Relaxed structures: Fm-3m ErAs(100) on P63/mmc AuSn(10-11)

5 cells of ErAs(100) on 3 of AuSn(10-11), with [031] along [1-10-1]; the film is strained by +4.9% and +1.3% in the plane and −0.7% along its normal. The learned potential PET-MAD placed the film on the substrate, for up to three pairs of terminations. DFT then relaxed up to 6 Å on each side of the interface, with the rest of the substrate held and the rest of the film rigid, and the same atoms of each slab alone.

The interface (25 As, 24 Au, 25 Er and 24 Sn atoms), relaxed in r2SCAN+rVV10:
98
Lattice="-6.5014 -6.7296 0 6.5014 -6.7296 0 0 0 38.4" pbc="T T F"
Sn -4.331 -5.435 6.924
Sn 0.004 -5.435 6.924
Sn 4.338 -5.435 6.924
Au 0.009 -10.283 7.232
Au -2.158 -3.554 7.232
Au 2.176 -3.554 7.232
Sn -2.158 -8.651 7.302
Sn 2.177 -8.651 7.302
Sn 0.009 -1.921 7.302
Au 0.001 -12.888 8.649
Au -2.167 -6.159 8.649
Au 2.168 -6.159 8.649
Sn 0.002 -10.399 10.03
Sn -2.165 -3.669 10.03
Sn 2.17 -3.669 10.03
Au -2.166 -8.562 10.213
Au 2.168 -8.562 10.213
Au 0.001 -1.832 10.213
Sn -4.332 -6.694 10.423
Sn 0.002 -6.694 10.423
Sn 4.337 -6.694 10.423
Au -2.167 -10.917 11.798
Au 2.167 -10.917 11.798
Au 0 -4.187 11.798
Sn -2.127 -8.372 13.071
Sn 2.183 -8.375 13.135
Sn -0.027 -1.653 13.132
Au 4.357 -6.563 13.394
Au -4.325 -6.485 13.363
Au -0.025 -6.495 13.46
Sn 2.187 -4.709 13.509
Sn -0.022 -11.377 13.597
Sn -2.174 -4.639 13.592
Au -4.313 -8.865 14.771
Au 0.004 -8.904 14.915
Au 4.251 -9.032 15.008
Sn -4.327 -6.069 16.105
Sn 4.335 -6.339 16.179
Sn -0.074 -6.301 16.259
Au 2.072 -4.436 16.323
Au -0.15 -11.181 16.606
Sn -2.261 -9.424 16.642
Sn -0.033 -2.708 16.555
Sn 1.847 -9.297 17.094
Au -2.459 -4.132 17.326
Au -2.248 -6.906 17.708
Au 0.191 -0.305 17.669
Au 2.179 -6.729 17.821
Er -1.525 -10.857 19.836
Er -4.158 -5.438 19.843
As -1.515 -4.066 19.844
Er 1.024 -2.696 19.848
As 1.03 -9.522 19.889
As -2.861 -8.149 19.875
Er -0.179 -6.787 19.924
Er 3.671 -8.18 19.951
As 2.372 -5.37 19.957
As 6.197 -6.755 20.069
As -1.541 -10.812 22.697
Er 1.062 -9.495 22.732
Er -2.834 -8.125 22.729
As 3.656 -8.145 22.738
As -0.238 -6.788 22.721
As -4.131 -5.442 22.697
Er -1.547 -4.104 22.72
As 1.068 -2.752 22.694
Er 6.272 -6.792 22.788
Er 2.367 -5.44 22.753
Er -1.538 -10.826 25.559
As 1.063 -9.48 25.559
As -2.838 -8.134 25.559
Er 3.663 -8.134 25.559
Er -0.238 -6.788 25.559
As 6.264 -6.788 25.559
Er -4.138 -5.442 25.559
As 2.363 -5.442 25.559
As -1.538 -4.097 25.559
Er 1.063 -2.751 25.559
As -1.541 -10.822 28.428
As 3.66 -8.131 28.428
As -0.241 -6.785 28.428
As -4.142 -5.439 28.428
As 1.059 -2.747 28.428
Er 1.062 -9.477 28.464
Er -2.839 -8.132 28.464
Er 6.263 -6.786 28.464
Er 2.362 -5.44 28.464
Er -1.539 -4.094 28.464
Er -1.543 -10.822 31.236
Er 3.658 -8.13 31.236
Er -0.243 -6.784 31.236
Er -4.143 -5.438 31.236
Er 1.058 -2.746 31.236
As 1.061 -9.477 31.378
As -2.84 -8.131 31.378
As 6.262 -6.785 31.378
As 2.361 -5.439 31.378
As -1.539 -4.093 31.378

The strained slab of Fm-3m ErAs(100) alone (25 As and 25 Er atoms), relaxed in r2SCAN+rVV10:
50
Lattice="-6.5014 -6.7296 0 6.5014 -6.7296 0 0 0 25.6" pbc="T T F"
As 1.04 -9.488 7.065
As -2.861 -8.142 7.065
As 6.241 -6.796 7.065
As 2.34 -5.45 7.065
As -1.561 -4.104 7.065
Er -1.561 -10.834 7.225
Er 3.64 -8.142 7.225
Er -0.261 -6.795 7.225
Er -4.162 -5.449 7.225
Er 1.04 -2.757 7.225
Er 1.04 -9.488 9.943
Er -2.861 -8.142 9.943
Er 6.241 -6.796 9.943
Er 2.34 -5.45 9.943
Er -1.561 -4.104 9.943
As -1.561 -10.834 9.976
As 3.641 -8.142 9.976
As -0.26 -6.796 9.976
As -4.161 -5.45 9.976
As 1.04 -2.758 9.976
Er -1.56 -10.834 12.8
As 1.04 -9.488 12.8
As -2.861 -8.142 12.8
Er 3.641 -8.142 12.8
Er -0.26 -6.796 12.8
As 6.242 -6.796 12.8
Er -4.161 -5.45 12.8
As 2.341 -5.45 12.8
As -1.56 -4.104 12.8
Er 1.04 -2.759 12.8
As -1.563 -10.83 15.669
Er 1.039 -9.485 15.704
Er -2.862 -8.139 15.704
As 3.638 -8.139 15.669
As -0.263 -6.793 15.669
Er 6.241 -6.793 15.704
As -4.164 -5.447 15.669
Er 2.34 -5.448 15.704
Er -1.561 -4.102 15.704
As 1.037 -2.755 15.669
Er -1.565 -10.829 18.477
Er 3.636 -8.138 18.477
Er -0.265 -6.792 18.477
Er -4.166 -5.446 18.477
Er 1.036 -2.754 18.477
As 1.039 -9.485 18.619
As -2.862 -8.139 18.619
As 6.24 -6.793 18.619
As 2.339 -5.447 18.619
As -1.562 -4.101 18.619

The interface (25 As, 24 Au, 25 Er and 24 Sn atoms), relaxed in r2SCAN+rVV10:
98
Lattice="-6.5014 -6.7296 0 6.5014 -6.7296 0 0 0 38.4" pbc="T T F"
Au -4.337 -8.034 6.77
Au -0.002 -8.034 6.77
Au 4.332 -8.034 6.77
Sn -4.335 -5.537 7.564
Sn 0 -5.537 7.564
Sn 4.334 -5.537 7.564
Au 0 -10.588 7.878
Au -2.167 -3.858 7.878
Au 2.168 -3.858 7.878
Sn -2.168 -8.804 8.214
Sn 2.166 -8.804 8.214
Sn -0.001 -2.074 8.214
Au -0.004 -12.919 9.467
Au -2.171 -6.189 9.467
Au 2.163 -6.189 9.467
Sn 0.001 -10.412 10.795
Sn -2.166 -3.682 10.795
Sn 2.168 -3.682 10.795
Au -2.167 -8.571 11.012
Au 2.167 -8.571 11.012
Au 0 -1.841 11.012
Sn -4.335 -6.712 11.245
Sn -0.001 -6.712 11.245
Sn 4.333 -6.712 11.245
Au -2.167 -10.917 12.568
Au 2.167 -10.917 12.568
Au 0 -4.187 12.568
Sn 2.115 -8.406 13.908
Sn 0.018 -1.621 13.854
Sn -2.139 -8.442 13.961
Au -0.02 -6.597 14.133
Au -4.294 -6.547 14.143
Au 4.345 -6.483 14.178
Sn -2.147 -4.684 14.294
Sn 2.146 -4.673 14.291
Sn 0.027 -11.384 14.425
Au 4.331 -8.901 15.562
Au -4.33 -8.898 15.679
Au 0.024 -8.927 15.866
Sn 4.477 -6.574 17.138
Au 2.3 -4.867 17.1
Au -1.924 -4.641 17.122
Au 0.136 -11.542 17.29
Sn 0.085 -6.486 17.291
Sn -4.08 -6.366 17.274
Sn -2.173 -9.697 17.446
Sn 2.375 -9.594 17.355
Sn 0.164 -2.821 17.425
As 3.683 -8.168 20.002
As -0.205 -6.859 20.046
Er 6.28 -6.796 20.017
Er 2.394 -5.479 20.015
As -1.49 -10.848 20.085
As -4.118 -5.525 20.144
Er -1.581 -4.167 20.066
As 1.078 -2.777 20.051
Er 1.069 -9.543 20.16
Er -2.835 -8.138 20.159
Er -1.54 -10.87 22.916
As 1.077 -9.518 22.923
As -2.83 -8.181 22.919
Er 3.676 -8.162 22.884
Er -0.213 -6.808 22.916
As 6.256 -6.827 22.875
Er -4.141 -5.496 22.934
As 2.368 -5.468 22.871
As -1.535 -4.138 22.894
Er 1.038 -2.792 22.908
As -1.531 -10.864 25.737
Er 1.07 -9.518 25.737
Er -2.831 -8.172 25.737
As 3.67 -8.172 25.737
As -0.231 -6.826 25.737
Er 6.271 -6.826 25.737
As -4.132 -5.48 25.737
Er 2.37 -5.48 25.737
Er -1.531 -4.134 25.737
As 1.07 -2.788 25.737
Er -1.532 -10.861 28.641
As 1.066 -9.514 28.606
As -2.835 -8.168 28.606
Er 3.669 -8.169 28.641
Er -0.232 -6.823 28.641
As 6.267 -6.822 28.606
Er -4.133 -5.477 28.641
As 2.367 -5.476 28.606
As -1.534 -4.13 28.606
Er 1.069 -2.785 28.641
Er 1.065 -9.513 31.414
Er -2.836 -8.167 31.414
Er 6.266 -6.821 31.414
Er 2.365 -5.475 31.414
Er -1.536 -4.129 31.414
As -1.533 -10.86 31.556
As 3.669 -8.168 31.556
As -0.232 -6.823 31.556
As -4.133 -5.477 31.556
As 1.068 -2.785 31.556
